Relaxed structures from a DFT study of a free-standing (010) film of 5 cation layers cut from polar orthorhombic (Pca21) HfO2; polar axis c, bare

They can include metastable forms, forms that only their symmetry keeps from distorting, and reference structures, such as a clean host or a free molecule. Many lattices were held, and may come from another functional. Learned potentials proposed many of the starting structures, and made any amorphous part.

A film (10 Hf and 20 O atoms), relaxed in r2SCAN+rVV10:
30
Lattice="5.0381 0 0 0 5.2247 0 0 0 26.1" pbc="T T F"
O 4.314 0.966 7.002
O 1.8 2.004 7.012
Hf 0.942 0.511 7.974
Hf 3.459 2.443 8.002
O 4.77 3.983 8.829
O 2.249 4.206 8.788
O 2.308 1.453 9.416
O 4.837 1.473 9.405
Hf 3.545 5.152 10.23
Hf 1.028 2.993 10.253
O 2.928 3.429 11.144
O 0.327 4.701 11.262
O 0.38 2.134 11.947
O 2.885 0.835 12.013
Hf 1.121 0.301 12.916
Hf 3.573 2.569 12.947
O 2.043 3.834 13.604
O 4.862 1.327 14.141
O 4.616 3.987 14.329
O 2.402 1.458 14.519
Hf 1.054 2.902 15.268
Hf 3.797 0.262 15.616
O 2.253 4.236 16.178
O 0.175 1.482 16.557
O 4.914 4.047 17.076
O 2.8 1.25 17.303
Hf 1.408 5.165 17.985
Hf 4.075 2.492 18.165
O 2.595 3.797 18.834
O 0.236 1.214 19.098

A film (10 Hf and 20 O atoms), relaxed in r2SCAN+rVV10:
30
Lattice="5.0381 0 0 0 5.2247 0 0 0 26.1" pbc="T T F"
O 4.466 0.755 7.025
O 1.952 1.794 7.032
Hf 1.094 0.301 7.996
Hf 3.612 2.234 8.022
O 4.922 3.773 8.845
O 2.4 3.996 8.811
O 2.461 1.243 9.433
O 4.989 1.265 9.429
Hf 1.183 2.784 10.268
Hf 3.698 4.945 10.254
O 3.089 3.214 11.158
O 0.486 4.489 11.278
O 3.039 0.624 12.029
O 0.555 1.926 11.978
Hf 3.739 2.354 12.947
Hf 1.25 0.074 12.958
O 2.282 3.657 13.66
O 4.992 1.144 14.161
O 4.884 3.849 14.318
O 2.504 1.196 14.507
Hf 1.263 2.686 15.287
Hf 3.92 0.064 15.623
O 2.74 3.666 16.24
O 0.181 1.412 16.553
O 0.084 4.085 17.101
O 2.755 1.115 17.244
Hf 3.821 2.702 17.984
Hf 1.234 0.185 18.144
O 2.524 3.948 18.87
O 0.046 1.481 19.075

A film (10 Hf and 20 O atoms), relaxed in r2SCAN+rVV10:
30
Lattice="5.0381 0 0 0 5.2247 0 0 0 26.5" pbc="T T F"
O 2.206 0.558 6.984
O 4.687 3.339 7.183
Hf 3.431 1.845 7.863
Hf 0.938 4.582 8.064
O 2.204 3.145 8.671
O 4.898 0.945 8.96
O 2.413 0.718 9.581
O 0.06 3.77 9.882
Hf 1.31 2.219 10.442
Hf 3.846 5.071 10.779
O 2.568 3.524 11.327
O 4.903 1.413 11.684
O 2.378 1.092 12.181
O 4.71 4.201 12.528
Hf 3.423 2.67 13.089
Hf 0.927 0.283 13.424
O 2.211 3.985 14.031
O 4.846 1.788 14.309
O 2.339 1.538 14.846
O 5.035 4.513 15.112
Hf 1.228 3.109 15.814
Hf 3.77 0.594 15.943
O 2.676 4.243 16.684
O 0.232 1.615 16.84
O 2.959 1.334 17.768
O 0.424 3.913 17.77
Hf 4.431 2.423 18.646
Hf 1.866 5.038 18.577
O 3.085 3.768 19.447
O 0.597 1.128 19.516
